Relaxed point defects in LiCu3P4Y8O8 (P63mc)

Each is one defect in a periodic cell, named by the atoms that it adds and removes. Nearby atoms may have rearranged, and its site needn't be the most stable one. Unless it was free, the lattice is the bulk crystal's, which may come from another functional.

P in place of one Li atom (Cu18Li5O48P25Y48, charge +2), relaxed in r2SCAN:
144
Lattice="11.6319 6.7157 0 0 13.4314 0 0 0 14.099" pbc="T T T"
O 11.621 11.192 0.615
O 1.937 1.156 0.828
O 3.842 4.461 0.828
O 1.904 7.806 0.829
O 5.806 7.828 0.835
O 9.698 7.877 0.828
O 0 11.202 0.836
O 7.787 11.175 0.828
O 5.826 14.544 0.836
O 9.724 14.531 0.828
O 7.756 4.481 1.013
O 3.875 11.187 1.013
Y 0.004 2.269 1.29
Y 1.907 5.572 1.293
Y 9.712 12.3 1.29
Y 5.765 5.603 1.397
Y 9.728 5.641 1.399
Y 3.856 8.901 1.399
Y 7.732 8.94 1.376
Y 0.001 8.979 1.378
Y 1.907 12.35 1.398
Y 5.865 12.318 1.401
Y 7.771 15.624 1.4
Y 3.902 15.656 1.382
Li 7.758 4.484 3.198
Li 3.875 11.186 3.198
P 0.027 4.47 3.421
Cu 1.89 1.171 3.544
Cu 3.803 4.49 3.543
P 3.887 6.719 3.517
Cu 1.896 7.737 3.538
Cu 5.824 7.838 3.545
Cu 9.758 7.923 3.543
Cu 0 11.183 3.546
Cu 7.838 11.208 3.539
P 0.001 13.421 3.516
P 7.749 13.434 3.516
Cu 9.715 14.475 3.536
Cu 5.808 14.554 3.549
P 1.931 3.358 3.613
P 5.748 3.364 3.551
P 7.816 6.79 3.552
P 1.907 9.988 3.552
P 5.906 10.082 3.553
P 9.753 10.123 3.601
P 11.616 13.372 3.608
P 3.839 13.488 3.553
P 9.729 16.711 3.554
Y 5.831 5.581 5.642
Y 9.676 5.596 5.639
Y 3.871 8.969 5.639
Y 1.959 12.304 5.642
Y 5.802 12.294 5.639
Y 7.759 15.691 5.64
Y 0.007 2.262 5.74
Y 1.918 5.579 5.739
Y 7.736 8.945 5.73
Y 0 8.971 5.729
Y 9.708 12.307 5.744
Y 3.898 15.659 5.727
O 1.949 1.127 6.245
O 3.873 4.465 6.245
O 7.756 4.481 6.172
O 1.923 7.83 6.241
O 5.82 7.835 6.227
O 9.688 7.854 6.239
O 0 11.187 6.226
O 3.876 11.188 6.171
O 7.762 11.18 6.245
O 5.815 14.549 6.224
O 9.704 14.555 6.246
O 11.628 11.193 6.345
O 0.002 2.218 7.945
O 1.956 5.604 7.945
O 5.826 5.592 7.888
O 9.682 5.592 7.885
O 3.875 8.963 7.885
O 1.951 12.302 7.888
O 5.8 12.306 7.887
O 9.672 12.324 7.948
O 7.751 15.687 7.888
O 7.741 8.947 8.045
O 3.892 15.659 8.045
O 11.63 15.687 8.045
Y 3.895 4.509 8.5
Y 7.752 4.48 8.483
Y 1.974 7.833 8.498
Y 5.774 7.812 8.481
Y 9.714 7.802 8.497
Y -0.001 11.243 8.481
Y 3.875 11.189 8.483
Y 7.732 11.229 8.5
Y 1.916 14.515 8.5
Y 5.858 14.526 8.481
Y 9.649 14.551 8.5
Y 11.63 11.193 8.568
Li 7.741 8.948 10.231
Li 3.888 15.662 10.232
Li 11.629 15.684 10.231
P 1.94 3.355 10.588
P 5.822 3.367 10.605
Cu 1.953 5.607 10.584
Cu 5.827 5.595 10.6
P 3.891 6.725 10.559
P 7.753 6.704 10.604
Cu 11.63 8.934 10.586
Cu 3.879 8.963 10.6
P 1.946 10.077 10.604
P 5.802 10.081 10.603
P 9.686 10.072 10.589
Cu 1.945 12.3 10.6
Cu 5.802 12.312 10.6
Cu 9.674 12.321 10.584
P 3.871 13.418 10.604
P 7.733 13.443 10.559
P 11.626 13.436 10.589
Cu 7.746 15.681 10.6
P 9.678 16.795 10.602
Cu 9.685 19.02 10.599
P 11.629 20.127 10.559
Y 11.629 11.193 12.547
Y 3.885 4.443 12.641
Y 9.66 7.841 12.64
Y 1.913 7.857 12.64
Y 7.738 11.163 12.64
Y 1.969 14.556 12.641
Y 9.711 14.576 12.64
Y 7.752 4.48 12.713
Y 5.827 7.843 12.657
Y 0 11.179 12.658
Y 3.875 11.188 12.713
Y 5.803 14.559 12.659
O 0.001 2.193 13.184
O 1.975 5.615 13.186
O 7.737 8.944 13.23
O 9.647 12.337 13.182
O 3.894 15.658 13.231
O 11.63 15.689 13.231
O 5.823 5.58 13.274
O 9.673 5.597 13.275
O 3.863 8.966 13.276
O 1.959 12.31 13.274
O 5.801 12.295 13.276
O 7.764 15.691 13.275

P in place of one Li atom (Cu18Li5O48P25Y48, charge -2), loosely relaxed in r2SCAN:
144
Lattice="11.6319 6.7157 0 0 13.4314 0 0 0 14.099" pbc="T T T"
O 11.625 11.129 0.707
O 5.817 7.827 0.833
O 9.69 7.81 0.839
O 1.932 7.853 0.823
O 0.003 11.215 0.805
O 1.948 14.526 0.843
O 5.817 14.541 0.833
O 9.703 14.569 0.822
O 3.86 4.457 0.861
O 7.766 11.171 0.852
O 3.904 11.176 0.969
O 7.734 17.892 0.968
Y 0.001 2.251 1.442
Y 5.75 5.607 1.422
Y 3.882 8.898 1.394
Y 0.003 8.993 1.392
Y 1.915 12.318 1.418
Y 5.884 12.321 1.413
Y 7.755 15.616 1.397
Y 9.723 19.031 1.413
Y 1.849 5.542 1.493
Y 7.78 8.933 1.458
Y 9.758 12.26 1.474
Y 3.856 15.656 1.461
Li 7.708 4.469 3.126
Li 3.934 11.184 3.122
P 1.979 3.211 3.538
Cu 3.84 4.447 3.543
P 3.865 6.697 3.522
Cu 9.649 7.713 3.543
Cu 5.797 7.831 3.548
P 9.669 9.913 3.534
Cu 7.806 11.161 3.542
P 11.563 11.86 3.518
P 0.007 13.406 3.521
P 7.786 13.415 3.52
Cu 1.983 14.438 3.544
Cu 5.837 14.542 3.547
Cu 9.596 14.695 3.55
P 7.693 6.669 3.558
P 0.018 7.247 3.579
Cu 2.059 7.97 3.551
P 5.848 10.059 3.557
P 1.977 10.17 3.559
Cu 0.008 11.18 3.558
P 3.939 13.387 3.559
P 5.798 16.771 3.555
P 9.666 16.894 3.553
Y 1.836 5.555 5.536
Y 0 2.258 5.596
Y 5.821 5.571 5.608
Y 7.774 8.937 5.631
Y 3.893 8.986 5.644
Y 1.982 12.285 5.622
Y 5.812 12.285 5.615
Y 9.77 12.275 5.552
Y 3.86 15.658 5.629
Y 7.742 15.701 5.64
Y 9.654 19.001 5.626
Y 0.004 9.003 5.724
O 3.873 4.45 6.199
O 7.738 4.468 6.224
O 5.83 7.838 6.226
O 9.672 7.813 6.224
O 3.899 11.185 6.227
O 7.757 11.163 6.206
O 1.962 14.529 6.222
O 5.802 14.55 6.223
O 1.944 7.895 6.254
O 11.622 11.143 6.338
O -0.001 11.219 6.255
O 9.692 14.613 6.252
O 1.937 5.603 7.875
O 5.806 5.59 7.887
O 11.631 8.902 7.893
O 3.903 8.96 7.912
O 1.959 12.297 7.905
O 5.823 12.307 7.89
O 9.686 12.321 7.891
O 7.727 15.675 7.909
O 9.672 19.012 7.906
O 3.87 2.234 8.035
O 7.761 8.948 8.037
O 0.001 8.967 8.07
Y 3.855 4.516 8.432
Y 7.77 11.231 8.441
Y 7.738 4.473 8.493
Y 1.98 7.808 8.464
Y 5.793 7.808 8.463
Y 9.724 7.805 8.459
Y 0 11.24 8.487
Y 3.89 11.188 8.496
Y 11.629 11.184 8.509
Y 1.906 14.521 8.456
Y 5.837 14.526 8.463
Y 9.649 14.527 8.466
Li 3.873 2.237 10.214
Li 0 8.952 10.227
Li 7.755 8.95 10.215
P 1.931 3.349 10.594
P 5.81 3.356 10.612
Cu 1.942 5.589 10.588
Cu 5.809 5.584 10.603
Cu 9.68 5.591 10.602
P 3.877 6.71 10.561
P 7.741 6.704 10.606
Cu 3.883 8.949 10.604
Cu 11.63 8.934 10.59
P 1.951 10.074 10.606
P 5.815 10.071 10.612
P 9.695 10.066 10.594
Cu 1.952 12.307 10.602
Cu 5.82 12.303 10.604
Cu 9.689 12.305 10.589
P 3.883 13.422 10.606
P 7.748 13.428 10.56
P 11.629 13.42 10.594
Cu 7.744 15.667 10.604
P 9.677 16.787 10.606
P 11.629 20.129 10.563
Y 0.001 11.163 12.649
Y 11.63 11.175 12.641
Y 3.852 4.451 12.7
Y 7.739 4.47 12.714
Y 1.919 7.825 12.679
Y 5.851 7.845 12.672
Y 9.675 7.834 12.681
Y 3.888 11.183 12.712
Y 7.772 11.164 12.691
Y 9.711 14.542 12.676
Y 1.955 14.552 12.683
Y 5.779 14.563 12.671
O -0.001 2.173 13.241
O 0 8.958 13.215
O 9.681 12.312 13.24
O 1.943 5.597 13.257
O 5.812 5.585 13.271
O 7.765 8.944 13.254
O 3.89 8.958 13.255
O 1.968 12.29 13.26
O 5.815 12.301 13.268
O 3.868 15.662 13.256
O 7.741 15.675 13.257
O 9.667 19.002 13.259

P in place of one Li atom (Cu18Li5O48P25Y48, charge -1, atomic moments summing to 0.6 μB), relaxed in r2SCAN:
144
Lattice="11.6319 6.7157 0 0 13.4314 0 0 0 14.099" pbc="T T T"
O 0.002 4.414 0.691
O 1.931 7.846 0.825
O 5.816 7.828 0.834
O 9.688 7.816 0.835
O 0.002 11.214 0.815
O 7.774 11.173 0.848
O 1.94 14.547 0.842
O 5.819 14.545 0.835
O 9.712 14.554 0.829
O 3.85 4.462 0.852
O 3.902 11.187 0.98
O 7.734 17.89 0.979
Y 1.868 5.562 1.434
Y 5.751 5.608 1.418
Y 3.883 8.905 1.398
Y 7.769 8.934 1.446
Y 0.006 8.99 1.396
Y 11.622 8.964 1.404
Y 1.912 12.33 1.416
Y 5.886 12.325 1.408
Y 9.756 12.262 1.435
Y 7.764 15.611 1.398
Y 3.867 15.658 1.441
Y 9.72 19.033 1.411
Li 7.714 4.461 3.13
Li 3.92 11.204 3.129
P 1.942 3.281 3.537
Cu 3.823 4.457 3.546
P 3.875 6.702 3.521
Cu 9.66 7.735 3.542
Cu 5.808 7.831 3.547
Cu 2.053 7.951 3.546
P 9.661 9.934 3.534
Cu 7.802 11.164 3.544
P 11.576 11.717 3.525
P 0.001 13.409 3.522
P 7.777 13.413 3.522
Cu 1.945 14.501 3.543
Cu 5.832 14.545 3.545
Cu 9.629 14.632 3.546
P 5.779 3.347 3.557
P 7.713 6.679 3.559
P 0.041 7.149 3.569
P 5.843 10.066 3.556
P 1.967 10.153 3.558
Cu -0.001 11.179 3.556
P 3.904 13.432 3.557
P 9.675 16.845 3.555
Y 1.861 5.572 5.606
Y 5.822 5.575 5.613
Y 7.765 8.936 5.647
Y 3.891 8.988 5.639
Y 11.621 8.97 5.637
Y 1.979 12.294 5.62
Y 5.812 12.293 5.619
Y 9.765 12.272 5.6
Y 7.753 15.694 5.636
Y 9.653 18.998 5.626
Y 0.006 8.996 5.713
Y 3.87 15.657 5.653
O 3.86 4.453 6.21
O 5.827 7.839 6.225
O 9.675 7.818 6.227
O 1.938 7.876 6.247
O 0.001 11.213 6.243
O 3.898 11.192 6.216
O 7.763 11.165 6.211
O 1.951 14.548 6.223
O 5.805 14.554 6.222
O 9.704 14.587 6.242
O 7.737 17.896 6.216
O 0.002 4.423 6.36
O 1.941 5.607 7.896
O 5.809 5.587 7.885
O 11.627 8.901 7.911
O 3.897 8.965 7.903
O 1.955 12.302 7.896
O 5.823 12.306 7.887
O 9.688 12.317 7.899
O 7.736 15.672 7.9
O 9.674 19.012 7.899
O 7.756 8.948 8.037
O 3.875 15.667 8.035
O 0.002 8.964 8.059
Y 3.864 4.518 8.45
Y 7.743 4.471 8.49
Y 1.981 7.816 8.471
Y 5.787 7.808 8.464
Y 9.719 7.8 8.469
Y -0.001 11.238 8.48
Y 3.886 11.192 8.491
Y 7.766 11.23 8.452
Y 11.629 11.181 8.535
Y 1.907 14.519 8.466
Y 5.843 14.525 8.466
Y 9.652 14.527 8.467
Li 7.752 8.949 10.217
Li 0 8.954 10.222
Li 3.877 15.667 10.215
P 1.933 3.351 10.594
P 5.813 3.357 10.61
Cu 1.946 5.595 10.591
Cu 5.814 5.585 10.603
P 3.882 6.715 10.562
P 7.745 6.703 10.604
Cu 11.63 8.931 10.592
Cu 3.883 8.953 10.603
P 1.949 10.073 10.605
P 5.814 10.074 10.61
P 9.693 10.066 10.594
Cu 1.95 12.304 10.601
Cu 5.817 12.305 10.603
Cu 9.686 12.308 10.59
P 3.88 13.421 10.604
P 7.746 13.429 10.561
P 11.629 13.424 10.594
Cu 7.746 15.667 10.602
P 9.679 16.785 10.604
Cu 9.681 19.018 10.602
P 11.629 20.125 10.563
Y 11.63 11.176 12.621
Y 3.86 4.453 12.685
Y 1.921 7.835 12.672
Y 5.846 7.843 12.67
Y 9.669 7.833 12.671
Y -0.001 11.163 12.654
Y 3.884 11.19 12.713
Y 7.77 11.164 12.681
Y 9.714 14.547 12.673
Y 1.958 14.552 12.675
Y 5.784 14.56 12.668
Y 7.744 17.899 12.715
O 1.946 5.603 13.242
O 11.628 8.89 13.226
O 0.002 8.958 13.223
O 9.684 12.313 13.236
O 5.816 5.58 13.273
O 7.759 8.945 13.251
O 3.888 8.967 13.262
O 1.963 12.296 13.266
O 5.816 12.299 13.269
O 3.874 15.665 13.252
O 7.747 15.674 13.262
O 9.667 19.005 13.264

P in place of one Y atom (Cu18Li6O48P25Y47, charge -2), loosely relaxed in r2SCAN:
144
Lattice="11.6319 6.7157 0 0 13.4314 0 0 0 14.099" pbc="T T T"
O 7.789 11.104 0.768
O 0.037 11.213 0.846
O 5.711 14.576 0.836
O 9.791 14.992 0.752
O 1.942 1.123 0.859
O 0.186 4.372 0.887
O 3.885 4.471 0.863
O 1.985 7.821 0.863
O 5.843 7.81 0.854
O 9.696 7.812 0.867
P 8.8 12.526 0.867
O 3.885 11.191 0.987
O 7.76 17.889 0.996
Y 5.793 5.589 1.444
Y 3.912 8.908 1.438
Y 0.069 8.98 1.439
Y 1.929 12.344 1.439
Y 5.898 12.403 1.406
Y 7.774 15.503 1.388
Y 9.745 19.015 1.436
Y 0.019 2.253 1.487
Y 3.852 2.255 1.466
Y 1.943 5.574 1.483
Y 7.798 8.899 1.469
Li 10.648 11.783 2.24
Li 3.924 11.197 3.142
Li 7.777 17.851 3.12
P 3.914 6.712 3.549
P 5.874 10.073 3.527
Cu 7.835 11.19 3.498
P 0.025 13.407 3.547
Cu 9.737 14.493 3.461
Cu 1.955 1.13 3.581
P 1.913 3.374 3.592
Cu 3.874 4.462 3.581
P 0.065 6.705 3.642
P 7.773 6.679 3.557
Cu 1.976 7.844 3.569
Cu 5.853 7.833 3.57
Cu 9.707 7.796 3.58
P 9.744 10.024 3.638
P 1.981 10.078 3.569
Cu 0.025 11.167 3.572
P 3.893 13.434 3.561
P 7.761 13.429 3.633
Cu 5.824 14.552 3.586
P 5.819 16.78 3.579
P 9.725 16.758 3.608
Y 0.006 2.289 5.607
Y 1.891 5.571 5.609
Y 5.856 5.565 5.618
Y 0.01 8.915 5.65
Y 3.904 8.979 5.621
Y 1.982 12.289 5.619
Y 5.835 12.299 5.618
Y 9.764 12.284 5.587
Y 7.787 15.671 5.616
Y 9.688 18.975 5.628
Y 3.875 2.247 5.663
Y 7.801 8.955 5.651
O 3.89 4.462 6.241
O 5.86 7.841 6.224
O 9.688 7.797 6.248
O 0.028 11.157 6.24
O 3.902 11.187 6.207
O 7.762 11.155 6.242
O 1.966 14.546 6.236
O 5.788 14.562 6.244
O 7.763 17.9 6.224
O 0.017 4.464 6.262
O 1.968 7.858 6.251
O 9.724 14.552 6.258
O 1.933 5.602 7.911
O 5.828 5.593 7.895
O 11.628 8.948 7.907
O 3.912 8.957 7.898
O 1.956 12.304 7.893
O 5.829 12.31 7.9
O 9.709 12.301 7.909
O 7.763 15.663 7.899
O 9.707 18.987 7.911
O 3.864 2.245 8.052
O 0.009 8.929 8.062
O 7.782 8.946 8.06
Y 1.905 1.099 8.465
Y 0.005 4.472 8.504
Y 3.875 4.517 8.47
Y 1.988 7.821 8.472
Y 5.805 7.806 8.456
Y 9.741 7.785 8.467
Y 0.023 11.202 8.47
Y 3.887 11.192 8.474
Y 7.772 11.233 8.457
Y 5.846 14.539 8.467
Y 9.666 14.521 8.476
Y 7.756 17.892 8.488
Li 3.865 2.243 10.238
Li 7.768 8.939 10.191
Li 0.014 8.943 10.291
P 1.916 3.362 10.624
P 5.813 3.362 10.588
Cu 1.931 5.599 10.629
Cu 5.824 5.59 10.604
P 3.882 6.71 10.568
P 7.759 6.698 10.61
Cu 3.89 8.948 10.597
Cu 11.619 8.952 10.628
P 1.969 10.083 10.579
P 5.814 10.066 10.598
P 9.692 10.081 10.649
Cu 1.948 12.313 10.598
Cu 5.803 12.308 10.569
Cu 9.688 12.31 10.622
P 0 13.424 10.569
P 3.874 13.427 10.597
P 7.746 13.429 10.567
Cu 7.745 15.669 10.625
P 9.686 16.782 10.633
Cu 9.696 19.013 10.612
P 11.615 13.413 10.671
Y 7.682 11.106 12.555
Y 1.951 1.135 12.694
Y 3.874 4.45 12.696
Y 1.956 7.83 12.698
Y 5.847 7.825 12.687
Y 9.676 7.838 12.704
Y 0.024 11.176 12.683
Y 3.875 11.188 12.734
Y 5.771 14.552 12.681
Y 9.719 14.655 12.708
Y 7.751 17.902 12.748
Y 0.007 4.466 12.798
O 3.846 2.252 13.244
O 0.125 8.994 13.203
O 7.674 15.695 13.227
O 1.964 5.598 13.271
O 5.828 5.578 13.283
O 7.745 8.92 13.256
O 11.621 8.925 13.274
O 3.913 8.965 13.281
O 1.967 12.314 13.276
O 5.777 12.285 13.253
O 9.69 19.009 13.284
O 9.54 12.336 13.358

P in place of one Y atom (Cu18Li6O48P25Y47, charge -4), loosely relaxed in r2SCAN:
144
Lattice="11.6319 6.7157 0 0 13.4314 0 0 0 14.099" pbc="T T T"
O 6.856 10.612 0.525
O 9.743 15.643 0.519
O 5.83 7.745 0.837
O 0.087 11.222 0.838
O 1.934 1.122 0.861
O 0.158 4.384 0.902
O 3.871 4.48 0.861
O 2.015 7.812 0.877
O 9.75 7.778 0.878
O 5.679 14.628 0.864
O 7.739 4.54 0.984
O 3.818 11.175 0.984
Y 5.776 5.58 1.433
Y 3.942 8.918 1.416
Y 7.732 8.866 1.398
Y 0.061 9.015 1.398
Y 1.932 12.354 1.434
Y 5.848 12.355 1.374
Y 7.731 15.624 1.375
Y 9.759 18.987 1.416
Y 0.019 2.257 1.486
Y 3.835 2.263 1.475
Y 1.929 5.569 1.487
P 8.554 12.977 1.725
Li 10.591 11.794 2.197
Li 3.925 11.181 3.167
Li 7.788 17.875 3.167
Cu 7.909 11.214 3.277
Cu 9.753 14.408 3.276
Cu 1.98 7.845 3.548
Cu 9.705 7.793 3.549
P 1.927 3.364 3.598
Cu 3.882 4.466 3.592
P 3.922 6.717 3.556
P 7.772 6.685 3.579
Cu 5.858 7.856 3.577
P 1.976 10.075 3.577
P 5.909 10.098 3.598
Cu 0.002 11.144 3.578
P 0.02 13.391 3.559
P 3.886 13.421 3.575
Cu 1.949 14.551 3.592
Cu 5.813 14.552 3.583
P 9.717 16.698 3.598
P 5.83 16.787 3.576
P 0.091 6.678 3.679
P 9.772 10.014 3.677
P 7.74 13.441 3.785
Y 0.005 2.281 5.621
Y 1.906 5.57 5.62
Y 5.867 5.575 5.617
Y 0.001 8.888 5.648
Y 3.915 8.965 5.638
Y 7.814 8.985 5.649
Y 5.844 12.24 5.636
Y 1.985 12.278 5.617
Y 9.773 12.265 5.607
Y 7.832 15.681 5.636
Y 9.701 18.987 5.639
Y 3.899 15.656 5.665
O 3.911 4.443 6.229
O 5.865 7.829 6.228
O 0.031 11.154 6.227
O 3.892 11.168 6.22
O 1.983 14.538 6.229
O 5.835 14.539 6.229
O 7.781 17.908 6.22
O 0.052 4.447 6.273
O 9.694 7.786 6.262
O 1.979 7.857 6.263
O 7.774 11.142 6.298
O 9.747 14.557 6.297
O 0.016 2.209 7.904
O 1.972 5.597 7.903
O 5.841 5.588 7.884
O 3.935 8.953 7.913
O 1.957 12.293 7.884
O 5.823 12.286 7.901
O 9.731 12.291 7.882
O 7.778 15.675 7.9
O 9.722 18.978 7.913
O 3.885 15.665 8.03
O 0.03 8.947 8.055
O 7.776 8.932 8.057
Y 0.004 4.474 8.523
Y 3.896 4.51 8.459
Y 1.99 7.815 8.482
Y 5.834 7.804 8.462
Y 9.736 7.8 8.481
Y 0.035 11.191 8.461
Y 3.899 11.19 8.493
Y 7.806 11.226 8.509
Y 1.919 14.516 8.458
Y 5.879 14.511 8.464
Y 9.689 14.49 8.508
Y 7.767 17.888 8.492
Li 3.876 2.237 10.175
Li 0.036 8.941 10.316
Li 7.784 8.928 10.314
P 7.754 13.431 10.513
Cu 0.015 2.227 10.606
P 1.94 3.355 10.597
P 5.809 3.36 10.559
Cu 1.956 5.587 10.605
Cu 5.833 5.581 10.618
P 0.019 6.694 10.574
P 3.903 6.71 10.567
P 7.776 6.663 10.569
Cu 3.922 8.95 10.599
P 1.994 10.079 10.569
P 5.843 10.081 10.643
P 9.72 10.068 10.578
Cu 1.96 12.304 10.618
Cu 5.816 12.32 10.632
P 0.018 13.41 10.567
P 3.873 13.433 10.559
Cu 7.744 15.666 10.632
P 9.698 16.759 10.644
Cu 9.72 18.99 10.6
Cu 9.697 12.31 10.774
Y 1.939 1.144 12.686
Y 3.856 4.462 12.686
Y 2.008 7.807 12.69
Y 5.886 7.833 12.678
Y 9.75 7.788 12.692
Y 0.037 11.129 12.679
Y 3.901 11.191 12.74
Y 7.703 11.151 12.738
Y 5.702 14.614 12.676
Y 9.701 14.618 12.74
Y 7.768 17.887 12.742
Y 11.596 11.214 12.79
O 9.655 12.335 13.075
O 3.799 2.283 13.25
O 7.869 8.763 13.167
O 0.221 8.944 13.167
O 5.7 12.459 13.193
O 7.565 15.694 13.193
O 0.004 2.223 13.275
O 1.955 5.6 13.275
O 5.825 5.556 13.254
O 3.93 8.954 13.274
O 1.978 12.323 13.255
O 9.721 18.98 13.274

P in place of one Y atom (Cu18Li6O48P25Y47, charge -6), loosely relaxed in r2SCAN:
144
Lattice="11.6319 6.7157 0 0 13.4314 0 0 0 14.099" pbc="T T T"
O 0.06 4.484 0.78
O 3.918 4.459 0.807
O 1.976 7.848 0.802
O 5.842 7.827 0.804
O 9.722 7.796 0.776
O 0.04 11.201 0.817
O 7.776 11.168 0.754
O 2.001 14.55 0.799
O 5.786 14.588 0.764
O 9.759 14.584 0.779
O 7.777 4.498 0.945
O 3.887 11.194 0.943
Y 0.005 2.317 1.417
Y 1.905 5.588 1.441
Y 5.815 5.633 1.41
Y 0.028 8.924 1.431
Y 3.918 8.92 1.405
Y 7.817 9.009 1.449
Y 1.948 12.326 1.41
Y 5.949 12.309 1.426
Y 7.818 15.59 1.39
Y 3.897 15.678 1.378
Y 9.758 19.052 1.383
Y 9.737 12.276 1.48
Li 7.785 17.894 3.122
Li 3.922 11.2 3.205
P 9.771 10.052 3.302
P 7.771 13.455 3.259
P 1.936 3.381 3.44
P 0.069 6.706 3.442
Cu 1.956 1.143 3.469
Cu 3.895 4.466 3.468
P 3.923 6.72 3.457
P 7.784 6.706 3.525
Cu 5.861 7.845 3.547
Cu 9.7 7.845 3.537
P 1.97 10.087 3.503
P 5.886 10.086 3.474
Cu 0.019 11.19 3.495
P 0.018 13.433 3.482
P 3.895 13.447 3.507
Cu 5.839 14.54 3.508
P 5.838 16.78 3.5
P 9.729 16.767 3.471
Cu 1.99 7.856 3.553
Cu 9.734 14.487 3.63
Cu 7.864 11.237 3.837
Li 10.558 11.825 4.935
Y 3.88 2.24 5.572
Y 0.002 2.288 5.56
Y 5.857 5.518 5.592
Y 1.967 5.589 5.56
Y 0.059 8.979 5.617
Y 1.923 12.352 5.589
Y 7.774 15.643 5.6
Y 9.672 19.006 5.575
Y 4.047 9.068 5.664
Y 5.801 12.248 5.695
Y 7.683 9.042 5.754
P 8.456 11.69 5.994
O 5.799 7.642 6.146
O 3.725 11.255 6.134
O 1.947 1.142 6.172
O 0.25 4.378 6.155
O 3.905 4.465 6.175
O 1.943 7.825 6.169
O 9.713 7.801 6.171
O 0.023 11.199 6.199
O 5.782 14.611 6.161
O 9.757 15.009 6.24
O 7.779 17.885 6.169
O 5.937 10.1 7.013
O 0.024 2.2 7.861
O 3.86 2.269 7.88
O 1.993 5.603 7.875
O 5.848 5.557 7.898
O 3.758 8.894 7.9
O 1.939 12.348 7.892
O 7.687 15.696 7.897
O 9.716 18.994 7.86
O 5.706 12.516 7.963
O 7.897 8.8 8.137
O 0.082 8.966 8.068
Y 5.793 7.97 8.336
O 9.865 12.401 8.297
Y 1.977 1.143 8.446
Y 0.016 4.468 8.372
Y 3.898 4.472 8.448
Y 1.962 7.777 8.427
Y 9.803 7.774 8.419
Y 3.994 11.137 8.367
Y 0.039 11.226 8.44
Y 7.626 11.183 8.389
Y 9.653 14.546 8.354
Y 7.767 17.904 8.45
Y 5.776 14.635 8.454
Li 0.03 8.941 10.162
Li 7.813 8.922 10.153
Cu 9.729 12.321 10.397
P 1.949 3.362 10.518
Cu 5.849 5.626 10.506
Cu 1.982 12.31 10.519
Cu 0.018 2.236 10.555
P 5.832 3.385 10.559
Cu 1.968 5.593 10.554
P 3.906 6.727 10.571
Cu 3.895 8.962 10.577
P 1.969 10.088 10.619
P 5.836 10.068 10.596
Cu 5.823 12.313 10.557
P 0.029 13.421 10.563
P 3.891 13.443 10.59
P 7.764 13.437 10.629
Cu 7.764 15.677 10.566
P 9.711 16.774 10.57
Cu 9.727 19.006 10.589
P 0.051 6.728 10.703
P 7.792 6.689 10.653
P 9.723 10.074 10.66
Li 3.89 2.259 10.961
Y 9.685 7.857 12.648
Y 7.826 11.183 12.632
Y 11.627 11.224 12.642
Y 9.759 14.519 12.643
Y 3.899 4.544 12.676
Y 1.941 7.853 12.657
Y 5.887 7.86 12.655
Y 0.037 11.146 12.656
Y 3.909 11.203 12.704
Y 1.918 14.53 12.672
Y 5.868 14.52 12.658
Y 7.775 17.911 12.699
O 3.874 2.269 13.08
O 0.03 2.23 13.236
O 7.781 8.947 13.233
O 0.042 8.976 13.238
O 7.779 15.689 13.246
O 9.716 18.975 13.236
O 1.993 5.61 13.253
O 5.852 5.594 13.262
O 3.931 8.988 13.252
O 1.968 12.303 13.26
O 5.825 12.304 13.263
O 9.721 12.314 13.297
